Relaxed crystal structures

TiTa2Se7 (C2/m), relaxed in r2SCAN+D4:
{"group": "C2/m", "cell": {"a": 13.576, "b": 3.512, "c": 19.107, "beta": 104.14}, "sites": [["Ti", "4i", 0.1884, 0, 0.218], ["Ta", "4i", 0.2717, 0, 0.9307], ["Ta", "4i", 0.3505, 0, 0.5949], ["Se", "4i", 0.0141, 0, 0.4363], ["Se", "4i", 0.0619, 0, 0.3046], ["Se", "4i", 0.1182, 0, 0.9867], ["Se", "4i", 0.2258, 0, 0.6937], ["Se", "4i", 0.2966, 0, 0.448], ["Se", "4i", 0.3328, 0, 0.1589], ["Se", "4i", 0.4185, 0, 0.8624]]}

Ta2PtSe6 (P-31m), relaxed in r2SCAN+D4:
{"group": "P-31m", "cell": {"a": 6.237, "c": 6.219}, "sites": [["Pt", "1a", 0, 0, 0], ["Ta", "2c", "1/3", "2/3", 0], ["Se", "6k", 0.3267, 0, 0.2465]]}
